ScIr2AuB2 (Cmmm)

ScIr2AuB2 was modelled from ScIr2RhB2 (Cmmm; itself a constructed crystal) by replacing Rh by Au.

How was it computed?
Our DFT code relaxed the cell in r2SCAN, with our DFT code's soft PAW datasets, plane waves to 500 eV, Gaussian smearing of 0.1 eV. A copy was also relaxed with the hybrid HSE06 (our DFT code), PBEsol (our DFT code) and the machine-learned potential PET-OMat-S.

Computing times, on virtual CPUs of a shared AMD EPYC server
Method | k-points | One run
r2SCAN (our DFT code) | 8×8×12 | 58 s on 1 CPU
r2SCAN (GPAW) | 8×8×12 | not given
PBEsol (our DFT code) | 8×8×12 | 35 s on 1 CPU
MS0 (VASP) | 8×8×12 | not given
r2SCAN+D3(BJ)-ATM (our DFT code) | 8×8×12 | 31 s on 1 CPU
HSE06 (our DFT code) | 7×7×10 | 41 s on 4 CPUs
PET-OMat-S | n/a | under 1 s on 1 CPU
One run is the wall time to compute the 6-atom cell from scratch, at fixed geometry with those k-points, plus any analysis of its bands, orbitals and charges, which differs between methods.

A machine-learned potential finds that this structure, once disturbed, distorts and gains at least 144 meV per atom. Relaxed with r2SCAN (GPAW) in place of r2SCAN (our DFT code), this cell has a mean distance from the Rh site to its 4 nearest neighbours of 2.50 Å in place of 2.46 Å, so its geometry is uncertain. HSE06 tends to make a metal's bands too wide and its moments too large, so a GGA is often nearer to measurement. The density of states is a broadened average over interpolated bands, and can be 20% or more from the value at the Fermi level itself.

Where are the atoms?
The crystal is orthorhombic (Cmmm). Its primitive cell in extended XYZ format, in Å:
6
Lattice="2.6973 -4.6005 0 2.6973 4.6005 0 0 0 3.2919" pbc="T T T"
B 2.697 -1.825 0
B 2.697 1.825 0
Sc 0 0 0
Au 2.697 0 1.646
Ir 1.349 2.3 1.646
Ir 1.349 -2.3 1.646

What is known of its stability?
At 0 K, PBEsol finds it unstable, with imaginary vibration at the zone centre (down to 48i cm⁻¹).

What does the calculation predict?
Property | r2SCAN | HSE06 | PBEsol | PET-OMat-S
Formation energy (eV/atom) | −0.365 | −0.411 | −0.345 | −0.331
Volume per atom (Å³) | 13.62 | 13.52 | 13.39 | 13.75
Bulk modulus (GPa) | n/a | n/a | 220 | 206
Density of states at E_F (states/eV per atom) | 0.37 | 0.23 | 0.40 | n/a
Shear modulus (GPa) | n/a | n/a | 100 | 86
Debye temperature from elasticity (K) | n/a | n/a | 383 | 357
Highest phonon at Γ (cm⁻¹) | n/a | 652 | 653 | 627

It has no band gap in r2SCAN, and the states at the Fermi level are mainly Sc d and Ir d. It has none in HSE06 either.